Relaxed structures from a DFT study of these cases:
- the reaction MoCl5 → MoCl4* + Cl* at a full inhibitor layer of (dimethylamino)trimethylsilane (bound by SiMe3(NMe2) + H* → SiC3H9* + C2H7N; 3.4 per nm²), less one molecule per cell, on amorphous TiO2 with 4.1 OH per nm²
- the reaction O-[C3H9Si]* + MoCl5 → O-MoCl4* + [C3H9Si]Cl at a full inhibitor layer of (dimethylamino)trimethylsilane (bound by SiMe3(NMe2) + H* → SiC3H9* + C2H7N; 3.4 per nm²), less one molecule per cell, on amorphous TiO2 with 4.1 OH per nm²
- MoCl5 adsorbed on a full inhibitor layer of (dimethylamino)trimethylsilane (bound by SiMe3(NMe2) + H* → SiC3H9* + C2H7N; 3.4 per nm²), less one molecule per cell, on amorphous TiO2 with 4.1 OH per nm²
- the reaction O-H* + MoCl5 → O-MoCl4* + HCl at a full inhibitor layer of (dimethylamino)trimethylsilane (bound by SiMe3(NMe2) + H* → SiC3H9* + C2H7N; 3.4 per nm²), less one molecule per cell, on amorphous TiO2 with 4.1 OH per nm²
- the reaction MoCl5 → MoCl4* + Cl* at a full inhibitor layer of (dimethylamino)trimethylsilane (bound by SiMe3(NMe2) + H* → SiC3H9* + C2H7N; 3.4 per nm²) on amorphous TiO2 with 4.1 OH per nm²
- MoCl5 adsorbed on a full inhibitor layer of (dimethylamino)trimethylsilane (bound by SiMe3(NMe2) + H* → SiC3H9* + C2H7N; 3.4 per nm²) on amorphous TiO2 with 4.1 OH per nm²
- the reaction O-[C3H9Si]* + MoCl5 → O-MoCl4* + [C3H9Si]Cl at a full inhibitor layer of (dimethylamino)trimethylsilane (bound by SiMe3(NMe2) + H* → SiC3H9* + C2H7N; 3.4 per nm²) on amorphous TiO2 with 4.1 OH per nm²

They can include metastable forms and reference structures, such as a clean host or a free molecule. Learned potentials proposed many of the starting structures, and made any amorphous part.

A slab (C15Cl5H46MoO75Si5Ti36, net moment 1 μB), relaxed in r2SCAN+rVV10 with the first 47 atoms held:
183
Lattice="13 0 0 -6.5 11.2583 0 0 0 32.5" pbc="T T F"
O 7.145 3.862 6
O -3.152 5.491 6.403
O 4.19 3.112 6.476
O 3.922 0.177 6.751
Ti 8.773 4.061 6.781
O -2.293 8.465 6.923
O 9.6 2.466 7.042
Ti 5.65 3.967 7.07
Ti -2.344 6.75 7.476
Ti 3.905 1.723 7.724
O 5.365 5.664 7.66
Ti -2.189 10.043 7.885
O -0.652 6.258 7.987
Ti 9.406 1.253 8.396
O 8.118 4.448 8.43
O 4.618 8.38 8.356
O 4.009 11.092 8.418
O 5.609 2.754 8.466
O 7.615 0.843 8.588
O 2.293 1.978 8.579
O -0.467 9.516 8.633
O -3.709 9.711 8.83
Ti 5.281 6.845 9.042
O 4.681 0.531 9.054
O -3.212 6.684 9.059
O 7.301 7.459 9.077
O 1.489 4.777 9.332
O 6.505 10.214 9.358
Ti 4.756 9.804 9.48
Ti 6.247 1.338 9.596
Ti 8.244 5.801 9.605
Ti 0.101 5.889 9.558
Ti -5.105 9.102 9.731
O 9.809 2.031 9.945
O 3.756 6.204 9.909
Ti 1.299 1.832 10.098
Ti 0.307 9.35 10.187
O 2.165 9.78 10.227
O -0.526 1.768 10.281
O 6.402 5.481 10.282
O 0.693 7.411 10.531
Ti 2.87 4.807 10.566
O -1.097 5.112 10.661
O 4.293 3.589 10.766
O 5.373 8.192 10.752
O -0.17 11.157 10.923
O 1.778 0.325 10.963
O 6.779 2.586 11.072
Ti 10.978 1.409 11.206
O 8.918 5.044 11.151
O 1.806 3.088 11.327
O -1.366 8.958 11.251
O 4.441 10.678 11.291
O -4.324 8.767 11.407
Ti 5.801 4.254 11.456
Ti -2.446 4.938 11.845
Ti 2.684 10.115 11.954
O 8.871 0.713 12.061
O 10.782 3.065 12.117
O 1.906 5.499 12.101
Ti 1.472 7.284 12.311
Ti 5.05 7.471 12.328
Ti -2.764 8.58 12.328
O 4.619 5.577 12.449
O 3.104 8.061 12.354
O 0.935 9.365 12.445
Ti 7.569 1.828 12.628
O -2.406 6.746 12.561
Ti 2.125 0.014 12.696
Ti -0.701 10.49 12.653
O -2.671 10.662 12.69
O 6.794 6.933 12.928
O 11.779 1.159 13.149
Ti 1.763 3.369 13.182
O 6.248 3.908 13.341
O -5.708 10.22 13.398
O 6.405 0.714 13.502
O 1.999 1.608 13.511
O 5.359 8.805 13.588
O 8.533 2.827 13.77
O -2.289 4.704 13.824
Ti -1.57 2.954 13.941
O 0.502 6.964 13.921
O -1.267 9.136 13.908
O 3.436 10.391 13.906
Ti 5.387 10.717 13.87
O 0.147 3.604 13.955
H 0.198 6.051 14.047
O -3.822 8.128 14.05
Ti 7.278 8.276 13.985
O 3.191 3.945 14.174
Ti 4.724 4.85 14.226
Ti -2.972 6.412 14.424
Ti 7.629 3.985 14.917
O 8.47 5.56 14.989
O 4.428 6.424 15.076
H 2.654 0.34 15.183
Ti -0.543 8.36 15.339
O -1.65 6.821 15.53
O 1.205 9.007 15.464
H -3.998 9.851 15.52
Ti 2.674 9.992 15.537
O 5.902 11.023 15.534
O 10.858 2.426 15.616
O 6.78 7.995 15.714
H 4.773 1.404 15.759
O 5.841 4.195 15.757
C -4.159 10.853 15.913
O 8.806 0.412 16.167
H 0.787 2.411 16.332
Ti 5.092 7.614 16.308
O 8.244 3.107 16.393
O 3.959 9.023 16.369
H 6.342 1.209 16.543
H 2.851 3.593 16.567
Si -5.837 11.211 16.637
C 5.324 1.577 16.688
H -3.452 10.96 16.738
Ti 9.551 1.928 16.752
O -1.224 9.174 16.813
Si 5.267 3.377 17.134
C 0.676 1.727 17.177
H -3.893 7.913 17.224
C 3.498 3.92 17.38
H 4.863 0.963 17.462
H 3.417 5.004 17.477
H -0.227 1.994 17.721
H 1.528 1.878 17.845
H -1.419 4.179 17.813
H -0.717 5.779 17.94
H -2.894 6.641 17.908
O 5.107 6.987 18.001
H 7.605 9.216 18.033
H 0.315 4.352 18.102
C -3.272 7.649 18.086
H 5.901 9.662 18.108
C 6.915 10.056 18.074
H 3.123 3.472 18.305
C -0.667 4.766 18.342
Si -1.898 8.901 18.3
Cl 10.708 0.359 18.379
H 7.32 3.553 18.491
C 6.286 3.862 18.6
O 9.537 2.778 18.686
H 6.263 4.946 18.72
H -3.399 10.926 18.703
H 2.255 7.664 18.774
H -3.925 7.615 18.961
H 3.104 9.199 18.971
H -5.927 10.589 19.016
H -0.028 7.424 19.084
C -2.558 10.419 19.173
C 2.959 8.21 19.409
C -0.511 8.342 19.415
H 0.255 9.121 19.415
H -1.767 11.148 19.359
Cl 7.483 0.628 19.504
H 5.885 3.404 19.508
Si 4.549 7.262 19.557
H 3.621 4.948 19.89
Mo 9.418 1.7 20.062
Si -0.96 4.763 20.174
H 9.618 5.249 20.155
H -2.907 10.074 20.153
H 6.829 7.777 20.38
H 2.493 8.347 20.388
H 5.83 9.237 20.406
C 4.203 5.667 20.465
H -0.835 8.211 20.45
H -2.432 6.662 20.624
C 5.825 8.162 20.575
Cl -1.187 2.699 20.74
C -2.52 5.581 20.736
H 5.117 5.178 20.801
H 1.376 4.581 20.929
H 0.839 6.262 20.941
C 0.535 5.236 21.163
H 3.625 5.928 21.357
Cl 10.201 0.045 21.492
H 5.606 7.992 21.633
Cl 8.417 2.954 21.685
H -2.71 5.356 21.786
H 0.335 5.162 22.233

A slab (C12Cl4H37MoO75Si4Ti36, net moment 1 μB), relaxed in r2SCAN+rVV10 with the first 47 atoms held:
169
Lattice="13 0 0 -6.5 11.2583 0 0 0 32.5" pbc="T T F"
O 7.145 3.862 6
O -3.152 5.491 6.403
O 4.19 3.112 6.476
O 3.922 0.177 6.751
Ti 8.773 4.061 6.781
O -2.293 8.465 6.923
O 9.6 2.466 7.042
Ti 5.65 3.967 7.07
Ti -2.344 6.75 7.476
Ti 3.905 1.723 7.724
O 5.365 5.664 7.66
Ti -2.189 10.043 7.885
O -0.652 6.258 7.987
Ti 9.406 1.253 8.396
O 8.118 4.448 8.43
O 4.618 8.38 8.356
O 4.009 11.092 8.418
O 5.609 2.754 8.466
O 7.615 0.843 8.588
O 2.293 1.978 8.579
O -0.467 9.516 8.633
O -3.709 9.711 8.83
Ti 5.281 6.845 9.042
O 4.681 0.531 9.054
O -3.212 6.684 9.059
O 7.301 7.459 9.077
O 1.489 4.777 9.332
O 6.505 10.214 9.358
Ti 4.756 9.804 9.48
Ti 6.247 1.338 9.596
Ti 8.244 5.801 9.605
Ti 0.101 5.889 9.558
Ti -5.105 9.102 9.731
O 9.809 2.031 9.945
O 3.756 6.204 9.909
Ti 1.299 1.832 10.098
Ti 0.307 9.35 10.187
O 2.165 9.78 10.227
O -0.526 1.768 10.281
O 6.402 5.481 10.282
O 0.693 7.411 10.531
Ti 2.87 4.807 10.566
O -1.097 5.112 10.661
O 4.293 3.589 10.766
O 5.373 8.192 10.752
O -0.17 11.157 10.923
O 1.778 0.325 10.963
O 6.779 2.584 11.071
O 8.902 5.036 11.149
Ti 10.977 1.407 11.202
O -1.38 8.968 11.25
O 1.807 3.08 11.337
O 4.439 10.678 11.287
Ti 5.802 4.255 11.449
O -4.336 8.803 11.423
Ti -2.456 4.94 11.834
Ti 2.688 10.114 11.951
O 8.871 0.713 12.054
O 10.771 3.064 12.103
O 1.916 5.511 12.089
Ti 1.491 7.29 12.306
Ti 5.073 7.48 12.339
Ti -2.771 8.586 12.339
O 4.638 5.582 12.442
O 3.117 8.075 12.356
O 0.935 9.358 12.435
Ti 7.569 1.82 12.624
O -2.438 6.753 12.55
Ti 2.124 0.009 12.701
Ti -0.702 10.483 12.652
O -2.67 10.675 12.715
O 6.805 6.957 12.951
O 11.798 1.169 13.143
Ti 1.765 3.333 13.189
O 6.261 3.913 13.336
O 6.413 0.708 13.502
O -5.684 10.246 13.492
O 2.008 1.583 13.558
O 5.367 8.834 13.592
O 8.525 2.8 13.795
O -2.31 4.704 13.794
Ti -1.566 2.972 13.92
O 0.15 3.623 13.941
O 0.559 6.952 13.946
O -1.269 9.117 13.887
O 3.441 10.433 13.917
Ti 5.386 10.744 13.898
Ti 7.274 8.295 14.033
H 0.256 6.037 14.065
O -3.831 8.138 14.077
O 3.191 3.942 14.151
Ti 4.723 4.837 14.216
Ti -2.992 6.407 14.422
Ti 7.601 3.96 14.913
O 8.455 5.518 15.006
O 4.421 6.423 15.032
Ti -0.491 8.321 15.286
O 1.207 9.115 15.413
O -1.637 6.778 15.469
H 2.566 0.427 15.57
O 10.851 2.486 15.592
Ti 2.706 10.042 15.559
O 5.809 11.075 15.582
O 5.798 4.12 15.748
O 6.752 7.991 15.749
H 4.843 1.184 15.795
H -4.165 9.944 15.823
Ti 5.049 7.589 16.297
C -4.321 10.932 16.256
O 9.017 0.422 16.361
H 0.593 2.506 16.427
O 8.161 3.053 16.422
O 3.93 9.003 16.381
H 2.825 3.237 16.5
H 6.422 1.125 16.579
C 5.385 1.441 16.709
Si 0.442 0.061 16.806
Ti 9.581 2.062 16.787
O -1.174 9.024 16.79
Si 5.224 3.251 17.098
H 3.268 4.783 17.239
H -3.694 10.973 17.154
C 0.403 1.854 17.282
C 3.43 3.704 17.277
H -3.926 8.177 17.25
H 4.961 0.839 17.517
H -0.537 2.159 17.737
H -3.355 6.587 17.758
H 1.187 2.032 18.021
H -0.489 6.175 17.994
O 4.962 6.898 17.95
C -3.378 7.645 18.032
H 6.883 9.21 18.088
H 3.063 3.355 18.245
O 10.039 3.905 18.209
Si -1.658 8.35 18.235
C 6.492 10.22 18.234
H 5.413 10.165 18.363
H 0.627 7.452 18.511
H 7.173 3.3 18.612
C 6.181 3.743 18.61
C -0.38 7.047 18.646
H 6.289 4.827 18.673
H 2.625 8.662 18.821
Cl 10.182 1.177 18.986
H -3.952 7.732 18.957
H -6.08 10.615 19.16
H -2.4 10.471 19.286
H 5.666 3.398 19.511
H 2.492 5.574 19.487
Si 4.44 7.123 19.526
C -1.648 9.71 19.509
C 3.353 8.636 19.636
H 3.905 9.574 19.615
H -0.674 10.202 19.558
H -0.459 6.698 19.678
Mo 10.229 3.567 19.863
H 3.946 4.729 20.041
C 3.406 5.674 20.077
H 6.557 8.147 20.303
H 6.587 6.397 20.54
H -1.874 9.307 20.501
Cl -0.638 3.231 20.554
C 5.954 7.285 20.597
H 2.793 8.606 20.575
Cl -2.864 5.651 20.796
H 3.106 5.846 21.115
Cl 8.506 2.882 21.185
H 5.668 7.421 21.643

A slab (C12Cl5H38MoO75Si4Ti36, net moment 1 μB), relaxed in r2SCAN+rVV10 with the first 47 atoms held:
171
Lattice="13 0 0 -6.5 11.2583 0 0 0 30" pbc="T T F"
O 7.145 3.862 6
O -3.152 5.491 6.403
O 4.19 3.112 6.476
O 3.922 0.177 6.751
Ti 8.773 4.061 6.781
O -2.293 8.465 6.923
O 9.6 2.466 7.042
Ti 5.65 3.967 7.07
Ti -2.344 6.75 7.475
Ti 3.905 1.723 7.724
O 5.365 5.664 7.66
Ti -2.189 10.043 7.885
O -0.652 6.258 7.987
Ti 9.406 1.253 8.396
O 8.118 4.448 8.43
O 4.618 8.38 8.356
O 4.009 11.092 8.418
O 5.609 2.754 8.466
O 7.615 0.843 8.588
O 2.293 1.978 8.579
O -0.467 9.516 8.633
O -3.709 9.711 8.83
Ti 5.281 6.845 9.042
O 4.681 0.531 9.054
O -3.212 6.684 9.059
O 7.301 7.459 9.077
O 1.489 4.777 9.332
O 6.505 10.214 9.357
Ti 4.756 9.804 9.48
Ti 6.247 1.338 9.596
Ti 8.244 5.801 9.605
Ti 0.101 5.889 9.558
Ti -5.105 9.102 9.731
O 9.809 2.031 9.945
O 3.756 6.204 9.909
Ti 1.299 1.832 10.098
Ti 0.307 9.35 10.187
O 2.165 9.78 10.227
O -0.526 1.768 10.281
O 6.402 5.481 10.282
O 0.693 7.411 10.531
Ti 2.87 4.807 10.566
O -1.097 5.112 10.661
O 4.293 3.589 10.766
O 5.373 8.192 10.752
O -0.17 11.157 10.923
O 1.778 0.325 10.963
O 6.787 2.586 11.059
O 8.891 5.029 11.148
Ti 10.977 1.409 11.2
O 1.812 3.082 11.333
O -1.372 8.973 11.268
O 4.433 10.675 11.289
Ti 5.81 4.246 11.442
O -4.336 8.817 11.427
Ti -2.463 4.936 11.825
O 8.857 0.724 12.047
Ti 2.682 10.137 11.953
O 10.754 3.06 12.09
O 1.941 5.513 12.098
Ti 1.499 7.296 12.311
Ti 5.081 7.483 12.341
Ti -2.776 8.596 12.346
O 3.124 8.073 12.368
O 0.939 9.353 12.441
O 4.684 5.577 12.479
O -2.456 6.76 12.53
Ti 7.56 1.844 12.64
Ti 2.127 0.014 12.702
Ti -0.694 10.47 12.661
O -2.669 10.673 12.729
O 6.841 6.998 12.922
O 11.823 1.168 13.12
Ti 1.787 3.344 13.184
O 6.296 3.86 13.318
O 6.412 0.711 13.487
O -5.683 10.254 13.502
O 2.013 1.587 13.557
O 5.369 8.833 13.603
O -2.319 4.706 13.773
O 8.544 2.744 13.86
Ti -1.533 2.978 13.898
O 0.18 3.666 13.911
O -1.258 9.127 13.933
O 3.424 10.466 13.924
Ti 5.368 10.757 13.908
O 0.565 6.953 13.956
Ti 7.295 8.318 14.014
H 0.272 6.034 14.067
O -3.825 8.162 14.078
O 3.224 3.926 14.163
Ti 4.781 4.759 14.226
Ti -2.998 6.401 14.396
Ti 7.657 3.946 14.956
O 8.426 5.561 14.974
O 4.542 6.339 15.092
Ti -0.485 8.294 15.321
O 1.194 9.128 15.423
O 10.929 2.495 15.534
O -1.654 6.755 15.456
H 2.472 0.41 15.554
Ti 2.7 10.043 15.574
O 5.793 11.132 15.58
H 5.012 0.902 15.662
O 5.834 3.967 15.752
O 6.769 8.002 15.769
H -4.253 9.971 16.03
O 4.023 8.98 16.232
H 6.667 0.935 16.279
Ti 5.103 7.586 16.27
C -4.394 11.006 16.341
H 0.616 2.641 16.351
H 2.971 2.753 16.423
O 9.036 0.356 16.458
C 5.63 1.17 16.522
O 8.285 3.202 16.486
Ti 9.634 2.042 16.746
Si 0.369 0.213 16.833
O -1.151 8.883 16.89
Si 5.352 2.933 17.027
C 0.355 2.028 17.215
C 3.533 3.184 17.25
H -3.745 11.169 17.207
H 5.341 0.509 17.346
H -3.97 7.609 17.321
H 3.241 4.229 17.354
H -0.601 2.369 17.601
Cl 2.285 6.604 17.58
H 1.103 2.213 17.989
H -1.477 5.884 17.981
O 5.039 7.084 18.138
H 3.234 2.673 18.169
C -3.651 8.146 18.219
H -4.171 9.103 18.239
H 6.405 9.444 18.199
Si -1.791 8.318 18.317
C 6.297 10.523 18.325
O 10.195 2.228 18.433
H 7.221 2.844 18.65
C 6.259 3.349 18.597
H 5.25 10.732 18.557
H 6.437 4.421 18.702
C -1.128 6.619 18.711
H -0.04 6.587 18.731
H 5.85 7.073 18.662
Cl 2.815 9.465 18.988
H -3.983 7.567 19.088
H -6.103 10.805 19.196
H -1.769 10.524 19.444
H 5.654 3.037 19.452
H 9.478 4.91 19.47
Mo 3.309 7.249 19.539
C -1.318 9.547 19.634
H -1.484 6.313 19.698
H -0.233 9.677 19.668
H -0.433 3.756 19.785
Si 10.346 2.661 20.033
Cl 3.736 5.065 20.146
H -0.258 2.054 20.23
C 9.367 4.226 20.315
C -0.852 2.955 20.399
H 8.303 4.021 20.443
H -1.649 9.214 20.621
H 8.652 1.029 20.794
H 10.274 0.353 20.927
Cl 4.992 8.035 20.888
Cl 1.583 7.271 20.984
C 9.685 1.262 21.064
H 9.719 4.741 21.212
H -0.729 3.242 21.447
H 9.703 1.52 22.126

A slab (C12Cl5H38MoO75Si4Ti36, net moment 1 μB), relaxed in r2SCAN+rVV10 with the first 47 atoms held:
171
Lattice="13 0 0 -6.5 11.2583 0 0 0 30" pbc="T T F"
O 7.145 3.862 6
O -3.152 5.491 6.403
O 4.19 3.112 6.476
O 3.922 0.177 6.751
Ti 8.773 4.061 6.781
O -2.293 8.465 6.923
O 9.6 2.466 7.042
Ti 5.65 3.967 7.07
Ti -2.344 6.75 7.475
Ti 3.905 1.723 7.724
O 5.365 5.664 7.66
Ti -2.189 10.043 7.885
O -0.652 6.258 7.987
Ti 9.406 1.253 8.396
O 8.118 4.448 8.43
O 4.618 8.38 8.356
O 4.009 11.092 8.418
O 5.609 2.754 8.466
O 7.615 0.843 8.588
O 2.293 1.978 8.579
O -0.467 9.516 8.633
O -3.709 9.711 8.83
Ti 5.281 6.845 9.042
O 4.681 0.531 9.054
O -3.212 6.684 9.059
O 7.301 7.459 9.077
O 1.489 4.777 9.332
O 6.505 10.214 9.357
Ti 4.756 9.804 9.48
Ti 6.247 1.338 9.596
Ti 8.244 5.801 9.605
Ti 0.101 5.889 9.558
Ti -5.105 9.102 9.731
O 9.809 2.031 9.945
O 3.756 6.204 9.909
Ti 1.299 1.832 10.098
Ti 0.307 9.35 10.187
O 2.165 9.78 10.227
O -0.526 1.768 10.281
O 6.402 5.481 10.282
O 0.693 7.411 10.531
Ti 2.87 4.807 10.566
O -1.097 5.112 10.661
O 4.293 3.589 10.766
O 5.373 8.192 10.752
O -0.17 11.157 10.923
O 1.778 0.325 10.963
O 6.786 2.586 11.061
O 8.896 5.033 11.149
Ti 10.977 1.408 11.201
O 1.812 3.084 11.33
O -1.375 8.973 11.259
O 4.434 10.673 11.291
Ti 5.809 4.249 11.445
O -4.337 8.814 11.427
Ti -2.46 4.939 11.829
O 8.862 0.722 12.049
Ti 2.683 10.131 11.953
O 10.757 3.062 12.092
O 1.94 5.509 12.101
Ti 1.494 7.293 12.312
Ti 5.076 7.482 12.339
Ti -2.773 8.595 12.342
O 3.121 8.073 12.368
O 0.938 9.354 12.441
O 4.68 5.576 12.483
O -2.449 6.76 12.538
Ti 7.566 1.842 12.636
Ti 2.124 0.013 12.701
Ti -0.696 10.475 12.654
O -2.669 10.674 12.724
O 6.837 6.994 12.919
O 11.819 1.163 13.122
Ti 1.79 3.349 13.182
O 6.295 3.864 13.323
O 6.417 0.71 13.484
O 2.011 1.59 13.547
O -5.691 10.252 13.493
O 5.364 8.828 13.604
O 8.547 2.75 13.85
O -2.308 4.71 13.782
Ti -1.53 2.975 13.898
O 0.184 3.661 13.913
O 0.556 6.964 13.949
O -1.261 9.12 13.912
O 3.419 10.453 13.933
Ti 5.362 10.75 13.908
Ti 7.296 8.315 14.005
H 0.27 6.044 14.071
O -3.823 8.159 14.079
O 3.23 3.918 14.167
Ti 4.781 4.762 14.232
Ti -2.987 6.405 14.407
Ti 7.663 3.95 14.952
O 8.439 5.563 14.974
O 4.526 6.337 15.104
Ti -0.517 8.322 15.331
H 2.496 0.468 15.534
O 10.933 2.475 15.529
O -1.648 6.767 15.484
O 1.176 9.114 15.464
H 4.988 0.949 15.607
Ti 2.693 10.025 15.584
O 5.794 11.111 15.582
O 5.846 3.985 15.761
O 6.766 8.005 15.756
H -4.22 10.003 15.895
H 6.645 0.944 16.219
Ti 5.107 7.582 16.275
O 3.998 8.961 16.271
C -4.368 11.014 16.276
H 0.624 2.628 16.35
O 9.033 0.333 16.471
C 5.612 1.185 16.472
H 2.971 2.827 16.454
O 8.296 3.193 16.473
Ti 9.637 2.023 16.739
Si 0.399 0.193 16.81
O -1.248 9 16.833
Si 5.366 2.936 17.026
C 0.373 2.004 17.209
H -3.719 11.119 17.15
H 5.318 0.507 17.277
C 3.556 3.22 17.285
H 3.293 4.269 17.424
H -3.702 7.018 17.434
H -0.585 2.329 17.603
H -4.353 8.649 17.622
Cl 2.32 6.612 17.809
H 1.124 2.186 17.982
O 5.128 7.041 18.124
C -3.676 7.916 18.058
H 3.258 2.69 18.194
H 6.434 9.415 18.175
Si -1.933 8.553 18.279
C 6.395 10.495 18.32
O 10.207 2.222 18.42
H -0.847 6.326 18.374
H 7.256 2.774 18.625
C 6.3 3.292 18.596
H 5.976 7.002 18.586
H 5.383 10.751 18.638
H 6.485 4.359 18.731
C -0.905 7.197 19.032
H -4.065 7.639 19.045
H -5.922 10.732 19.141
H -2.557 10.848 19.061
H 0.108 7.55 19.224
Cl 3.019 9.456 19.166
H 9.989 5.096 19.305
H 5.699 2.96 19.445
C -1.913 10.038 19.409
H -0.897 10.431 19.506
Mo 3.51 7.231 19.671
H -0.32 3.548 19.859
Si 10.332 2.748 19.994
H 8.502 4.427 19.988
H -1.329 6.872 19.986
C 9.588 4.454 20.093
Cl 3.915 5.028 20.231
H -0.383 1.838 20.304
H -2.254 9.755 20.409
C -0.864 2.808 20.45
H 8.369 1.451 20.76
Cl 5.338 7.938 20.867
H 9.861 0.545 21.017
C 9.413 1.54 21.069
H 9.821 4.922 21.054
Cl 1.949 7.307 21.29
H -0.752 3.079 21.504
H 9.425 1.861 22.114

A slab (C12Cl5H38MoO75Si4Ti36, net moment 1 μB), relaxed in r2SCAN+rVV10 with the first 47 atoms held:
171
Lattice="13 0 0 -6.5 11.2583 0 0 0 30" pbc="T T F"
O 7.145 3.862 6
O -3.152 5.491 6.403
O 4.19 3.112 6.476
O 3.922 0.177 6.751
Ti 8.773 4.061 6.781
O -2.293 8.465 6.923
O 9.6 2.466 7.042
Ti 5.65 3.967 7.07
Ti -2.344 6.75 7.475
Ti 3.905 1.723 7.724
O 5.365 5.664 7.66
Ti -2.189 10.043 7.885
O -0.652 6.258 7.987
Ti 9.406 1.253 8.396
O 8.118 4.448 8.43
O 4.618 8.38 8.356
O 4.009 11.092 8.418
O 5.609 2.754 8.466
O 7.615 0.843 8.588
O 2.293 1.978 8.579
O -0.467 9.516 8.633
O -3.709 9.711 8.83
Ti 5.281 6.845 9.042
O 4.681 0.531 9.054
O -3.212 6.684 9.059
O 7.301 7.459 9.077
O 1.489 4.777 9.332
O 6.505 10.214 9.357
Ti 4.756 9.804 9.48
Ti 6.247 1.338 9.596
Ti 8.244 5.801 9.605
Ti 0.101 5.889 9.558
Ti -5.105 9.102 9.731
O 9.809 2.031 9.945
O 3.756 6.204 9.909
Ti 1.299 1.832 10.098
Ti 0.307 9.35 10.187
O 2.165 9.78 10.227
O -0.526 1.768 10.281
O 6.402 5.481 10.282
O 0.693 7.411 10.531
Ti 2.87 4.807 10.566
O -1.097 5.112 10.661
O 4.293 3.589 10.766
O 5.373 8.192 10.752
O -0.17 11.157 10.923
O 1.778 0.325 10.963
O 6.786 2.586 11.062
O 8.899 5.034 11.149
Ti 10.977 1.41 11.202
O 1.811 3.085 11.329
O -1.374 8.971 11.26
O 4.434 10.675 11.29
Ti 5.809 4.248 11.445
O -4.336 8.81 11.426
Ti -2.458 4.939 11.832
Ti 2.683 10.131 11.953
O 8.862 0.721 12.05
O 10.759 3.063 12.097
O 1.938 5.508 12.102
Ti 1.491 7.292 12.312
Ti 5.071 7.481 12.337
Ti -2.773 8.594 12.342
O 3.119 8.071 12.367
O 0.938 9.355 12.441
O 4.675 5.577 12.479
O -2.447 6.76 12.542
Ti 7.566 1.842 12.637
Ti 2.125 0.014 12.7
Ti -0.696 10.475 12.655
O -2.669 10.673 12.722
O 6.834 6.988 12.916
O 11.82 1.164 13.125
Ti 1.789 3.354 13.181
O 6.292 3.867 13.324
O 6.417 0.71 13.486
O 2.01 1.594 13.539
O -5.692 10.249 13.484
O 5.364 8.826 13.602
O 8.547 2.753 13.848
O -2.304 4.711 13.788
Ti -1.529 2.975 13.906
O 0.185 3.659 13.92
O 0.545 6.96 13.942
O -1.261 9.123 13.914
O 3.424 10.449 13.928
Ti 5.368 10.749 13.906
Ti 7.293 8.31 13.999
H 0.257 6.04 14.064
O -3.824 8.159 14.078
O 3.231 3.917 14.166
Ti 4.777 4.77 14.23
Ti -2.985 6.407 14.411
Ti 7.66 3.955 14.95
O 8.439 5.564 14.97
O 4.506 6.348 15.097
Ti -0.517 8.323 15.332
H 2.496 0.509 15.505
O 10.94 2.471 15.538
O -1.649 6.775 15.492
O 1.187 9.094 15.453
H 4.983 0.992 15.61
Ti 2.693 10.018 15.574
O 5.802 11.1 15.583
O 6.763 7.997 15.749
O 5.844 4.009 15.761
H -4.184 10.031 15.818
H 6.631 0.971 16.246
C -4.347 11.027 16.229
Ti 5.101 7.583 16.271
O 3.999 8.965 16.28
O 9.011 0.33 16.447
C 5.596 1.22 16.485
H 0.574 2.609 16.453
H 2.953 2.854 16.465
O 8.295 3.193 16.469
Ti 9.627 2.012 16.731
Si 0.422 0.149 16.807
O -1.225 9.019 16.837
Si 5.352 2.975 17.032
H -3.688 11.117 17.097
H 5.283 0.543 17.283
C 0.356 1.939 17.287
C 3.541 3.268 17.283
H -4.253 8.41 17.327
H 3.285 4.323 17.389
H -3.52 6.827 17.594
H -0.605 2.218 17.711
Cl 2.282 6.641 17.857
C -3.618 7.836 18.002
H 1.115 2.105 18.055
O 5.109 7.024 18.118
H 6.662 9.3 18.091
H 3.24 2.77 18.208
Si -1.94 8.61 18.278
C 6.49 10.36 18.278
O 10.164 2.168 18.425
H 7.273 2.89 18.598
C 6.287 3.348 18.597
H -0.694 6.483 18.566
H 5.956 7.012 18.585
H 5.454 10.492 18.591
H 6.407 4.421 18.757
H -4.135 7.752 18.965
H -2.743 10.898 18.957
H -5.865 10.642 19.117
C -0.852 7.387 19.159
Cl 3.071 9.472 19.194
C -2.064 10.137 19.346
H 5.72 2.96 19.446
H 0.121 7.833 19.37
H -2.572 5.03 19.461
H -1.079 10.594 19.471
H 8.739 4.596 19.74
Mo 3.52 7.236 19.692
Si 10.223 2.634 20.022
H -0.328 3.034 20.135
C 9.761 4.437 20.09
H -1.295 7.092 20.114
Cl 3.887 5.028 20.251
H -2.423 9.856 20.34
H -0.717 1.34 20.466
H 8.006 1.69 20.606
C -1.038 2.371 20.633
H 9.296 0.53 20.934
Cl 5.389 7.901 20.855
C 9.025 1.586 20.985
H 9.831 4.825 21.109
Cl 2.005 7.357 21.353
H -0.98 2.567 21.707
H 9.019 1.881 22.038
